Relaxed structures from a DFT study of interstitial H in amorphous In-Ga oxide (In:Ga = 1:1)

They can include metastable forms and reference structures, such as a clean host or a free molecule. Learned potentials proposed many of the starting structures, and made any amorphous part.

A periodic cell (Ga36HIn36O108, charge +1), relaxed in HSE06:
181
Lattice="13.2129 0 0 0 13.2129 0 0 0 13.2129" pbc="T T T"
O 11.846 11.645 0.034
In 8.135 8.399 0.137
O 5.772 0.198 0.216
O 12.798 3.41 0.243
Ga 13.168 5.174 0.183
O 2.775 7.883 0.172
O 1.947 10.999 0.172
O 8.903 12.069 0.266
In 4.672 2.099 0.493
Ga 12.626 0.045 0.601
O 2.775 0.937 0.647
O 6.308 3.608 0.564
O 9.97 7.569 0.835
O 11.134 1.16 0.889
Ga 2.844 6.215 0.919
O 6.65 7.21 0.979
In 13.127 10.236 1.003
In 10.004 5.501 1.2
In 3.075 9.612 1.281
O 1.22 5.635 1.493
Ga 2.369 12.517 1.538
O 3.514 3.492 1.661
Ga 6.724 0.206 1.772
O 8.257 1.33 1.771
O 4.46 5.976 1.828
O 8.68 9.586 1.904
Ga 8.908 11.395 1.946
O 0.496 12.216 1.903
O 0.176 1.43 2.093
In 11.866 2.834 2.075
O 3.749 11.47 2.185
O 8.318 5.069 2.323
In 2.026 2.307 2.381
In 7.351 3.241 2.384
Ga 5.502 7.427 2.365
Ga 10.131 8.564 2.427
O 1.265 9.315 2.405
O 11.424 4.829 2.532
O 11.615 9.616 2.499
O 5.607 1.465 2.568
O 4.529 8.906 2.566
O 7.299 12.023 2.819
O 10.18 12.231 3.006
Ga 4.182 4.358 3.19
O 2.48 0.42 3.341
Ga 1.106 5.326 3.322
O 0.664 3.568 3.555
O 9.868 7.238 3.635
In 9.327 0.811 3.658
O 5.953 4.239 3.684
In 0.354 0.236 3.779
O 10.907 2.124 3.801
In 4.744 10.61 3.757
O 2.87 5.498 3.895
O 6.484 7.324 3.919
In 8.132 6.086 4.109
O 0.058 6.572 4.104
H 6.653 8.29 4.12
In 4.404 0.928 4.196
In 0.609 8.615 4.199
In 11.272 10.8 4.205
O 8.328 2.685 4.256
O 3.474 2.822 4.275
In 11.339 5.97 4.467
O 6.408 9.736 4.721
O 9.349 10.392 4.814
O 12.794 11.976 4.919
In 7.51 11.553 4.991
O 5.27 12.417 5.032
Ga 10.222 3.186 5.186
O 9.563 4.981 5.178
O 2.345 7.693 5.227
O 11.96 8.928 5.163
In 6.766 3.4 5.445
O 8.55 0.018 5.467
O 0.225 1.411 5.521
Ga 0.343 3.234 5.467
O 3.724 10.38 5.505
O 11.938 4.176 5.576
Ga 2.746 5.955 5.79
O 1.057 9.951 5.939
O 5.185 2.086 6.045
Ga 3.574 3.218 6.119
O 1.842 4.191 6.058
O 8.245 7.923 6.126
O 7.197 5.36 6.204
O 4.385 4.971 6.312
Ga 2.667 9.147 6.257
Ga 6.561 8.896 6.391
Ga 9.201 9.489 6.355
Ga 0.76 11.68 6.382
O 10.366 1.892 6.581
Ga 4.215 11.836 6.612
O 2.406 12.577 6.677
O 11.176 6.721 6.762
Ga 11.941 8.437 6.942
O 7.565 2.278 7.014
O 7.629 10.363 6.952
Ga 8.93 0.711 7.213
Ga 5.736 5.89 7.239
In 9.07 6.286 7.167
In 12.224 1.135 7.33
O 5.434 7.744 7.266
O 10.595 9.659 7.512
Ga 5.982 1.232 7.638
O 13.138 3.076 7.648
O 2.344 6.157 7.604
O 2.969 2.481 7.745
In 11.796 4.718 7.714
O 13.004 12.421 7.722
O 4.535 0.089 7.824
O 5.067 10.633 7.781
O 9.781 4.538 7.987
O 2.864 8.777 8.012
Ga 2.773 0.642 8.066
O 10.241 12.823 8.145
O 7.293 13.112 8.083
In 1.703 4.174 8.329
O 13.175 8.53 8.253
Ga 1.482 7.492 8.463
In 8.122 3.464 8.601
Ga 4.554 9.088 8.704
Ga 10.365 11.089 8.746
O 6.312 5.015 8.821
O 0.129 5.587 8.82
In 6.855 11.152 8.867
O 8.299 7.008 8.997
O 9.001 1.653 9.125
O 6.151 2.175 9.315
O 8.796 10.52 9.516
O 1.881 0.351 9.599
O 12.192 1.06 9.591
O 6.22 9.191 9.63
In 0.089 12.461 9.84
O 3.173 4.66 9.861
Ga 10.425 0.856 9.951
In 4.974 3.677 10.081
O 11.603 10.976 10.126
In 7.492 0.679 10.302
Ga 7.524 5.866 10.285
O 1.37 7.561 10.304
In 8.381 8.664 10.363
In 12.963 9.149 10.448
O 1.073 10.738 10.384
O 8.558 4.249 10.487
O 3.771 9.226 10.47
O 11.775 4.343 10.648
Ga 12.843 5.918 10.573
O 11.755 7.4 10.667
O 6.408 12.22 10.677
O 1.378 2.819 10.987
O 9.521 12.941 11.083
Ga 10.169 3.964 11.364
O 6.303 4.694 11.424
In 3.071 7.327 11.374
O 10.56 2.13 11.476
In 12.659 2.414 11.54
Ga 2.454 4.187 11.533
Ga 5.54 9.138 11.472
In 2.787 10.842 11.453
O 3.693 12.688 11.48
In 2.361 1.042 11.615
O 5.127 7.318 11.642
O 8.073 6.944 11.661
O 3.928 2.688 11.778
O 0.947 5.425 11.84
O 9.906 9.119 11.917
O 7.749 1.791 12.037
O 7.24 9.595 12.001
In 10.257 11.165 11.992
O 0.276 0.518 12.171
Ga 5.328 12.149 12.166
Ga 7.559 3.573 12.323
Ga 11.235 7.821 12.473
O 3.464 5.392 12.571
O 12.706 8.936 12.635
O 4.699 10.439 12.598
In 9.399 0.889 13.043
O 9.247 4.127 12.985
In 5.612 5.81 13.046
O 11.618 6.03 13.031

A periodic cell (Ga36HIn36O108, charge +1), relaxed in r2SCAN:
181
Lattice="13.2129 0 0 0 13.2129 0 0 0 13.2129" pbc="T T T"
O 11.875 11.63 0.028
O 2.765 7.889 0.121
O 1.973 11.022 0.136
O 5.786 0.171 0.229
O 12.817 3.408 0.226
Ga 13.176 5.182 0.184
In 8.113 8.413 0.182
O 8.914 12.062 0.285
In 4.692 2.092 0.499
Ga 12.641 0.036 0.603
O 2.784 0.936 0.641
O 6.319 3.611 0.578
O 9.982 7.553 0.788
O 11.142 1.141 0.898
Ga 2.854 6.259 0.943
In 13.209 10.217 0.954
In 10.025 5.473 1.16
O 6.699 7.23 1.163
In 3.187 9.625 1.188
O 1.217 5.658 1.495
Ga 2.384 12.511 1.534
O 3.529 3.498 1.653
Ga 6.753 0.196 1.774
O 8.295 1.324 1.759
O 4.471 6.006 1.873
O 0.511 12.191 1.915
O 8.762 9.585 1.999
Ga 8.95 11.409 1.97
O 0.189 1.414 2.067
In 11.883 2.839 2.075
O 3.814 11.495 2.145
O 8.335 5.038 2.273
Ga 10.253 8.513 2.348
In 2.035 2.312 2.386
In 7.368 3.203 2.388
O 1.361 9.314 2.359
O 11.463 4.859 2.514
O 11.726 9.56 2.48
O 5.635 1.462 2.575
Ga 5.532 7.433 2.565
O 4.477 8.873 2.631
O 7.395 12.098 2.885
O 10.258 12.173 3.051
Ga 4.191 4.382 3.177
O 2.485 0.397 3.337
Ga 1.085 5.315 3.319
O 0.629 3.555 3.549
O 9.867 7.26 3.606
In 9.354 0.774 3.665
O 5.965 4.219 3.666
In 0.342 0.229 3.779
O 10.928 2.116 3.804
In 4.716 10.618 3.76
O 2.853 5.494 3.886
In 8.11 6.084 4.03
O 0.062 6.575 4.119
In 0.671 8.611 4.145
H 8.846 9.662 4.139
In 4.395 0.95 4.201
O 6.324 7.118 4.192
In 11.34 10.739 4.194
O 8.343 2.658 4.271
O 3.445 2.833 4.259
In 11.329 5.988 4.489
O 6.495 9.844 4.548
O 9.294 10.235 4.79
O 12.747 12.011 4.975
O 9.525 4.991 5.145
O 12.007 8.927 5.137
In 7.326 11.693 5.141
O 5.24 12.453 5.085
Ga 10.201 3.186 5.181
O 2.372 7.695 5.218
In 6.761 3.418 5.444
O 0.247 1.408 5.532
Ga 0.323 3.237 5.481
O 8.647 13.194 5.499
O 11.913 4.179 5.586
Ga 6.43 8.359 5.632
O 3.897 10.309 5.614
Ga 2.75 5.952 5.779
O 1.145 10.009 5.836
O 5.169 2.103 6.036
Ga 3.552 3.22 6.115
O 1.824 4.198 6.057
O 8.245 7.913 6.066
O 4.384 4.949 6.28
O 7.199 5.308 6.327
Ga 2.697 9.141 6.263
Ga 0.764 11.686 6.399
Ga 8.988 9.524 6.536
O 10.369 1.908 6.587
O 11.146 6.731 6.747
Ga 4.199 11.841 6.7
O 2.406 12.595 6.68
Ga 11.897 8.444 6.917
O 7.591 10.579 6.935
O 7.563 2.274 7.002
O 5.409 7.728 7.067
Ga 8.932 0.743 7.237
In 9.04 6.268 7.159
In 12.22 1.113 7.332
Ga 5.687 5.883 7.26
O 10.562 9.717 7.438
Ga 5.972 1.272 7.647
O 2.392 6.156 7.606
O 13.143 3.068 7.658
O 4.522 0.161 7.839
O 2.98 2.521 7.779
In 11.778 4.691 7.757
O 13.004 12.395 7.757
O 9.761 4.516 7.975
O 2.868 8.764 8.02
Ga 2.759 0.676 8.077
O 4.902 10.787 8.055
O 7.278 13.148 8.106
O 13.176 8.562 8.195
O 10.261 12.859 8.168
In 1.707 4.19 8.355
Ga 1.467 7.48 8.437
In 8.07 3.49 8.603
Ga 4.597 9.068 8.646
Ga 10.374 11.112 8.738
O 0.138 5.631 8.785
O 6.238 5.082 8.884
In 6.838 11.133 8.857
O 8.322 6.993 9.024
O 9 1.685 9.13
O 6.16 2.234 9.318
O 8.808 10.505 9.493
O 1.881 0.359 9.61
O 12.2 1.086 9.601
O 6.245 9.112 9.613
Ga 10.423 0.874 9.947
O 3.158 4.756 9.921
In 0.085 12.476 9.894
In 4.956 3.724 10.112
O 11.604 10.974 10.126
In 7.477 0.676 10.294
Ga 7.483 5.891 10.325
O 1.349 7.549 10.285
O 1.088 10.731 10.346
In 8.389 8.658 10.376
In 12.97 9.147 10.413
O 8.538 4.267 10.492
O 3.799 9.152 10.463
O 11.775 4.352 10.559
Ga 12.858 5.942 10.555
O 11.726 7.404 10.613
O 6.45 12.179 10.711
O 1.396 2.829 10.952
O 9.524 12.949 11.085
Ga 10.176 3.983 11.324
In 3.092 7.241 11.332
In 2.818 10.813 11.391
O 10.561 2.146 11.473
In 12.67 2.417 11.507
O 6.295 4.718 11.472
Ga 5.539 9.094 11.456
O 3.729 12.67 11.466
In 2.386 1.032 11.615
Ga 2.451 4.186 11.578
O 8.074 6.939 11.72
O 5.165 7.281 11.708
O 3.931 2.682 11.78
O 0.947 5.434 11.835
O 9.897 9.126 11.926
O 7.721 1.787 12.04
O 7.227 9.6 12.017
In 10.267 11.171 11.991
O 0.282 0.497 12.148
Ga 5.348 12.115 12.181
Ga 7.562 3.578 12.314
Ga 11.227 7.813 12.425
O 3.471 5.371 12.624
O 12.715 8.909 12.601
O 4.693 10.396 12.62
In 9.403 0.91 13.033
O 9.268 4.093 12.967
O 11.616 6.005 12.961
In 5.656 5.82 13.161

A periodic cell (Ga36HIn36O108, charge +1), relaxed in HSE06:
181
Lattice="13.2129 0 0 0 13.2129 0 0 0 13.2129" pbc="T T T"
O 11.877 11.636 0.042
O 5.785 0.189 0.224
O 12.792 3.419 0.247
Ga 13.192 5.178 0.183
O 2.752 7.882 0.172
In 8.109 8.411 0.169
O 1.977 10.997 0.167
O 8.935 12.052 0.293
In 4.684 2.095 0.496
Ga 12.644 0.041 0.609
O 6.319 3.579 0.588
O 2.791 0.93 0.654
O 9.956 7.544 0.777
O 11.142 1.145 0.897
Ga 2.87 6.225 0.938
In 13.193 10.228 0.97
In 10.037 5.466 1.143
O 6.699 7.226 1.134
In 3.137 9.604 1.257
O 1.239 5.632 1.494
Ga 2.389 12.51 1.544
O 3.524 3.489 1.66
Ga 6.742 0.197 1.775
O 8.288 1.312 1.773
O 4.49 5.992 1.85
O 0.519 12.206 1.91
O 8.746 9.576 1.99
Ga 8.927 11.4 1.976
O 0.189 1.42 2.091
In 11.88 2.83 2.083
O 3.782 11.465 2.181
O 8.349 5.015 2.253
Ga 10.234 8.51 2.332
In 2.037 2.305 2.387
In 7.364 3.195 2.392
O 1.317 9.322 2.394
O 11.43 4.832 2.521
Ga 5.545 7.419 2.542
O 11.687 9.579 2.464
O 5.625 1.451 2.579
O 4.497 8.863 2.633
O 7.359 12.075 2.869
O 10.22 12.167 3.071
Ga 4.199 4.364 3.179
O 2.493 0.409 3.346
Ga 1.111 5.317 3.321
O 0.651 3.562 3.546
O 9.887 7.249 3.59
In 9.348 0.777 3.665
O 5.968 4.199 3.672
In 0.365 0.228 3.782
O 10.909 2.115 3.797
In 4.736 10.605 3.764
O 2.878 5.495 3.885
In 8.151 6.067 3.99
O 0.067 6.571 4.103
O 6.385 7.11 4.146
H 8.856 9.658 4.143
In 4.405 0.956 4.203
In 0.674 8.602 4.183
In 11.338 10.74 4.179
O 8.341 2.664 4.27
O 3.458 2.828 4.264
In 11.339 5.969 4.459
O 6.488 9.841 4.585
O 9.305 10.226 4.789
O 12.789 11.975 4.929
O 9.532 4.992 5.137
O 12.017 8.945 5.141
In 7.323 11.694 5.137
O 5.241 12.458 5.077
Ga 10.199 3.181 5.174
O 2.386 7.695 5.215
In 6.776 3.418 5.449
O 0.224 1.411 5.517
Ga 0.329 3.237 5.464
O 8.623 13.207 5.484
O 11.915 4.177 5.564
Ga 6.45 8.315 5.611
O 3.864 10.339 5.591
Ga 2.759 5.952 5.782
O 1.143 9.979 5.887
O 5.185 2.119 6.038
O 1.825 4.202 6.036
Ga 3.559 3.223 6.111
O 8.257 7.921 6.079
O 4.373 4.952 6.309
Ga 2.72 9.136 6.262
O 7.209 5.284 6.353
Ga 0.767 11.675 6.385
Ga 8.985 9.535 6.537
O 10.368 1.899 6.583
O 11.153 6.731 6.731
Ga 4.196 11.856 6.683
O 2.399 12.588 6.686
Ga 11.895 8.448 6.916
O 7.632 10.636 6.936
O 7.572 2.277 7.008
O 5.423 7.703 7.027
Ga 8.929 0.728 7.232
In 9.046 6.274 7.153
In 12.224 1.138 7.329
Ga 5.699 5.878 7.27
O 10.558 9.709 7.44
O 13.133 3.085 7.634
O 2.33 6.157 7.589
Ga 5.973 1.283 7.651
O 2.936 2.505 7.735
In 11.791 4.722 7.704
O 12.998 12.414 7.719
O 4.516 0.177 7.816
O 9.786 4.534 7.969
O 2.893 8.742 8.014
O 4.915 10.804 8.028
Ga 2.753 0.674 8.072
O 7.275 13.164 8.111
O 13.164 8.545 8.209
O 10.238 12.839 8.175
In 1.698 4.193 8.321
Ga 1.468 7.493 8.449
In 8.112 3.481 8.585
Ga 4.568 9.129 8.691
Ga 10.358 11.095 8.745
O 0.117 5.599 8.81
In 6.842 11.15 8.848
O 6.239 5.096 8.905
O 8.341 7.001 9.015
O 9.011 1.676 9.137
O 6.163 2.241 9.318
O 8.79 10.48 9.477
O 1.875 0.364 9.607
O 12.198 1.061 9.588
O 6.218 9.142 9.621
In 0.092 12.465 9.836
Ga 10.428 0.841 9.943
O 3.156 4.676 9.875
In 4.975 3.722 10.127
O 11.606 10.965 10.114
In 7.482 0.695 10.289
Ga 7.501 5.881 10.297
O 1.369 7.571 10.289
In 8.374 8.658 10.377
In 12.975 9.149 10.423
O 1.079 10.745 10.377
O 8.537 4.26 10.465
O 3.773 9.206 10.484
O 11.772 4.336 10.638
Ga 12.833 5.913 10.569
O 11.75 7.402 10.638
O 6.441 12.213 10.692
O 1.382 2.819 11.02
O 9.539 12.925 11.093
Ga 10.152 3.937 11.312
In 3.068 7.314 11.38
In 2.803 10.843 11.432
O 10.567 2.116 11.471
In 12.66 2.41 11.549
Ga 2.454 4.194 11.548
O 6.307 4.715 11.489
Ga 5.535 9.135 11.469
O 3.708 12.691 11.478
In 2.37 1.042 11.623
O 8.03 6.953 11.691
O 5.125 7.333 11.726
O 3.937 2.687 11.784
O 0.947 5.434 11.829
O 9.901 9.127 11.92
O 7.757 1.787 12.034
O 7.234 9.599 12.015
In 10.289 11.162 12.004
O 0.284 0.515 12.178
Ga 5.343 12.148 12.164
Ga 7.553 3.567 12.341
Ga 11.239 7.826 12.435
O 3.471 5.393 12.587
O 12.708 8.942 12.606
O 4.705 10.439 12.609
O 9.261 4.113 12.946
In 9.411 0.881 13.036
O 11.652 6.05 13.021
In 5.654 5.854 13.122

A periodic cell (Ga36HIn36O108, charge +1), relaxed in r2SCAN:
181
Lattice="13.2129 0 0 0 13.2129 0 0 0 13.2129" pbc="T T T"
O 5.787 0.155 0.171
Ga 13.157 5.212 0.2
O 2.757 7.885 0.165
In 8.12 8.505 0.186
O 1.93 10.975 0.155
O 11.549 11.594 0.237
O 12.782 3.44 0.253
O 8.921 12.121 0.255
In 4.702 2.067 0.499
Ga 12.579 0.055 0.634
O 2.758 0.917 0.63
O 6.318 3.594 0.597
O 11.104 1.187 0.889
Ga 2.867 6.231 0.947
O 9.947 7.631 0.89
In 13.168 10.211 1.002
In 9.99 5.545 1.209
O 6.721 7.3 1.197
In 3.13 9.604 1.268
O 1.222 5.653 1.505
Ga 10.079 11.36 1.506
Ga 2.352 12.504 1.533
O 3.522 3.479 1.643
Ga 6.768 0.079 1.703
O 8.265 1.225 1.794
O 8.811 9.891 1.8
O 4.495 6.006 1.866
O 0.454 12.186 1.867
O 0.16 1.409 2.06
In 11.887 2.886 2.098
O 3.756 11.477 2.151
O 8.302 5.019 2.288
In 2.023 2.296 2.386
In 7.356 3.157 2.388
O 1.267 9.293 2.409
O 11.445 9.825 2.42
H 7.543 11.087 2.401
O 5.646 1.363 2.539
O 11.444 4.905 2.545
Ga 10.011 8.647 2.497
Ga 5.526 7.445 2.589
O 4.504 8.907 2.657
O 6.984 11.801 2.81
O 10.457 12.325 3.042
Ga 4.186 4.356 3.169
O 2.45 0.381 3.321
Ga 1.086 5.309 3.327
O 0.619 3.548 3.538
In 9.39 0.799 3.637
O 9.81 7.266 3.635
O 5.949 4.171 3.662
In 4.82 10.692 3.735
In 0.3 0.221 3.772
O 10.938 2.159 3.804
O 2.861 5.478 3.878
In 8.089 6.051 4.056
In 4.402 0.912 4.18
O 3.441 2.798 4.243
O 0.093 6.562 4.173
O 6.298 7.076 4.217
In 0.705 8.596 4.241
O 8.355 2.682 4.257
In 11.284 10.786 4.344
In 11.328 6.027 4.498
O 6.448 9.812 4.697
O 9.343 10.322 4.784
O 12.86 11.938 4.963
O 11.996 8.881 5.125
O 5.3 12.464 5.096
Ga 10.202 3.21 5.18
O 9.531 5.009 5.171
O 2.457 7.7 5.203
In 7.502 11.55 5.167
O 8.584 0.035 5.425
In 6.748 3.388 5.436
O 0.211 1.403 5.515
Ga 0.309 3.232 5.481
O 3.76 10.426 5.498
O 11.914 4.194 5.58
Ga 6.452 8.286 5.673
Ga 2.764 5.944 5.773
O 5.152 2.079 6.033
O 1.825 4.187 6.038
O 1.1 9.911 5.991
Ga 3.539 3.189 6.103
O 8.261 7.861 6.073
O 4.373 4.922 6.289
Ga 2.756 9.154 6.254
O 7.195 5.258 6.366
Ga 9.099 9.476 6.379
Ga 0.804 11.652 6.431
O 10.361 1.905 6.559
Ga 4.23 11.854 6.657
O 2.412 12.592 6.705
O 11.17 6.719 6.756
Ga 11.938 8.428 6.931
O 7.55 2.272 6.993
O 7.802 10.57 7.032
O 5.418 7.684 7.106
Ga 8.912 0.75 7.195
In 9.056 6.255 7.172
In 12.21 1.103 7.319
Ga 5.676 5.838 7.283
O 10.579 9.639 7.485
Ga 5.959 1.252 7.63
O 13.141 3.062 7.638
O 2.365 6.159 7.592
In 11.789 4.699 7.741
O 2.961 2.499 7.767
O 12.993 12.38 7.751
O 4.521 0.13 7.872
O 4.999 10.726 7.919
O 9.776 4.513 8.002
O 2.915 8.76 8.009
Ga 2.759 0.659 8.098
O 10.249 12.854 8.109
O 7.283 13.148 8.081
O 13.179 8.534 8.244
In 1.704 4.19 8.329
Ga 1.508 7.509 8.453
In 8.049 3.512 8.584
Ga 4.644 9.057 8.626
Ga 10.37 11.102 8.67
O 0.134 5.605 8.812
In 6.883 11.131 8.839
O 6.216 5.064 8.915
O 8.317 6.959 9.041
O 8.986 1.712 9.084
O 6.144 2.231 9.301
O 1.842 0.385 9.622
O 12.184 1.102 9.588
O 6.276 9.12 9.605
O 8.879 10.568 9.67
Ga 10.407 0.932 9.905
O 3.124 4.696 9.918
In 0.058 12.479 9.885
In 4.94 3.696 10.141
O 11.576 11.006 10.116
In 7.456 0.707 10.268
Ga 7.456 5.877 10.347
O 1.373 7.564 10.3
In 8.374 8.618 10.356
O 3.823 9.167 10.442
In 12.948 9.153 10.424
O 1.064 10.734 10.366
O 8.515 4.264 10.499
O 11.77 4.37 10.629
Ga 12.856 5.947 10.569
O 11.738 7.414 10.674
O 6.432 12.192 10.665
O 9.448 13.037 11.012
O 1.367 2.798 11.087
Ga 10.152 4.015 11.344
In 3.097 7.27 11.366
In 2.795 10.776 11.42
O 3.687 12.644 11.447
O 10.53 2.169 11.463
O 6.269 4.724 11.499
Ga 5.547 9.125 11.452
In 2.361 1.008 11.636
In 12.629 2.412 11.559
Ga 2.436 4.187 11.599
O 8.005 6.944 11.747
O 5.163 7.319 11.734
In 9.974 11.158 11.733
O 3.931 2.659 11.789
O 0.937 5.447 11.856
O 9.875 9.091 11.922
O 7.693 1.81 12.035
O 7.242 9.649 11.978
Ga 5.326 12.11 12.13
O 0.179 0.424 12.162
Ga 7.551 3.596 12.334
Ga 11.22 7.849 12.495
O 3.478 5.383 12.609
O 12.699 8.964 12.63
O 4.687 10.404 12.611
In 9.378 0.938 13.001
O 9.254 4.135 12.988
O 11.598 6.064 13.039
In 5.705 5.879 13.175

A periodic cell (Ga36HIn36O108, charge +1), relaxed in HSE06:
181
Lattice="13.2129 0 0 0 13.2129 0 0 0 13.2129" pbc="T T T"
O 5.789 0.161 0.212
Ga 13.184 5.236 0.195
In 8.174 8.653 0.236
O 1.96 10.935 0.195
O 8.996 12.071 0.206
O 12.706 3.493 0.273
O 2.74 7.846 0.256
O 11.6 11.594 0.252
In 4.689 2.052 0.496
Ga 12.605 0.063 0.63
O 2.769 0.905 0.66
O 6.363 3.354 0.688
O 11.117 1.192 0.842
Ga 2.983 6.128 0.89
O 9.937 7.628 0.882
In 13.186 10.227 1.004
In 10.007 5.514 1.096
O 6.85 7.443 1.327
In 3.072 9.546 1.368
O 1.304 5.6 1.461
Ga 10.139 11.381 1.501
O 3.527 3.487 1.64
Ga 2.384 12.492 1.554
O 4.646 5.985 1.747
Ga 6.738 0.078 1.759
O 8.283 1.15 1.833
O 8.886 9.924 1.831
O 0.489 12.207 1.86
O 0.162 1.425 2.069
In 11.882 2.888 2.104
O 8.299 4.979 2.158
O 3.726 11.417 2.214
In 2.038 2.291 2.386
In 7.374 3.097 2.45
O 1.227 9.307 2.446
O 11.497 9.82 2.436
H 7.554 11.082 2.414
O 11.341 4.882 2.544
Ga 10.084 8.643 2.47
O 5.645 1.328 2.621
Ga 5.534 7.425 2.62
O 4.48 8.856 2.725
O 6.977 11.77 2.822
O 10.497 12.317 3.047
Ga 4.235 4.323 3.158
O 2.464 0.393 3.342
Ga 1.16 5.331 3.293
O 0.641 3.583 3.503
In 9.406 0.765 3.648
O 9.858 7.302 3.643
O 5.989 4.175 3.701
In 0.325 0.21 3.757
O 10.896 2.17 3.772
O 2.944 5.508 3.829
In 4.825 10.656 3.772
In 8.165 6.089 3.852
O 0.087 6.553 4.093
In 4.405 0.904 4.226
O 3.464 2.804 4.227
O 6.358 7.001 4.227
O 8.352 2.678 4.288
In 0.691 8.581 4.261
In 11.292 10.779 4.354
In 11.325 6.002 4.458
O 6.464 9.76 4.696
O 9.364 10.309 4.817
O 12.882 11.927 4.936
O 12.016 8.898 5.147
O 5.297 12.442 5.111
Ga 10.157 3.209 5.156
O 9.417 5.035 5.164
O 2.437 7.69 5.203
In 7.509 11.504 5.161
Ga 0.298 3.254 5.424
O 8.598 13.189 5.4
O 0.183 1.427 5.46
In 6.761 3.421 5.482
O 11.869 4.198 5.514
O 3.808 10.389 5.543
Ga 6.462 8.233 5.676
Ga 2.785 5.949 5.759
O 5.159 2.112 6.031
O 1.816 4.23 5.961
O 1.127 9.912 5.983
Ga 3.542 3.206 6.074
O 8.257 7.829 6.117
O 4.375 4.939 6.316
Ga 2.763 9.135 6.259
Ga 9.085 9.455 6.397
Ga 0.817 11.649 6.409
O 10.363 1.88 6.52
O 11.171 6.713 6.719
Ga 4.241 11.851 6.673
O 2.426 12.571 6.703
O 7.573 2.168 6.93
O 7.174 4.983 6.884
Ga 11.933 8.418 6.939
O 7.79 10.56 7.037
O 5.425 7.66 7.089
Ga 8.916 0.706 7.162
In 9.05 6.244 7.199
In 12.222 1.131 7.278
O 13.133 3.101 7.548
Ga 5.586 5.841 7.455
O 10.564 9.605 7.497
Ga 5.963 1.27 7.624
O 2.861 2.469 7.643
O 2.322 6.154 7.57
In 11.816 4.743 7.661
O 13.012 12.415 7.71
O 4.52 0.162 7.854
O 9.843 4.517 7.968
O 2.935 8.727 8.007
O 4.994 10.762 7.968
Ga 2.752 0.663 8.074
O 10.227 12.81 8.092
O 7.275 13.144 8.101
In 1.68 4.189 8.249
O 13.183 8.522 8.24
In 8.104 3.489 8.445
Ga 1.511 7.5 8.469
Ga 4.611 9.113 8.676
Ga 10.353 11.07 8.669
O 0.106 5.597 8.819
In 6.892 11.147 8.851
O 9.013 1.707 9.045
O 8.35 6.95 9.104
O 6.168 2.349 9.234
O 5.86 5.391 9.221
O 12.182 1.09 9.528
O 1.846 0.424 9.61
O 6.255 9.147 9.629
O 8.87 10.529 9.669
O 3.043 4.52 9.83
In 0.077 12.5 9.835
Ga 10.416 0.883 9.853
O 11.581 10.995 10.094
In 7.468 0.752 10.214
In 4.927 3.72 10.247
Ga 7.379 5.854 10.331
O 1.402 7.626 10.301
O 8.425 4.26 10.351
In 8.328 8.604 10.38
In 12.983 9.163 10.416
O 1.058 10.779 10.403
Ga 12.732 5.913 10.547
O 3.796 9.241 10.463
O 11.69 4.354 10.64
O 11.734 7.448 10.669
O 6.437 12.256 10.654
O 9.464 13.006 10.973
O 1.311 2.789 11.236
Ga 10.034 3.938 11.203
O 10.512 2.133 11.413
In 3.059 7.373 11.443
Ga 2.317 4.259 11.511
Ga 5.536 9.221 11.466
In 2.791 10.83 11.461
O 3.67 12.685 11.459
In 2.357 1.041 11.638
In 12.57 2.417 11.634
O 6.272 4.672 11.659
In 10.008 11.142 11.696
O 3.965 2.588 11.783
O 0.842 5.47 11.795
O 7.8 6.903 11.815
O 5.087 7.471 11.847
O 9.854 9.073 11.924
O 7.75 1.779 11.997
O 7.262 9.659 11.976
Ga 5.33 12.186 12.113
O 0.172 0.441 12.164
Ga 7.505 3.517 12.441
O 3.41 5.413 12.452
Ga 11.245 7.879 12.489
O 12.697 9.011 12.617
O 4.719 10.492 12.595
O 9.222 4.162 12.871
In 9.392 0.883 12.97
O 11.645 6.13 13.072
In 6.01 6.159 13.101
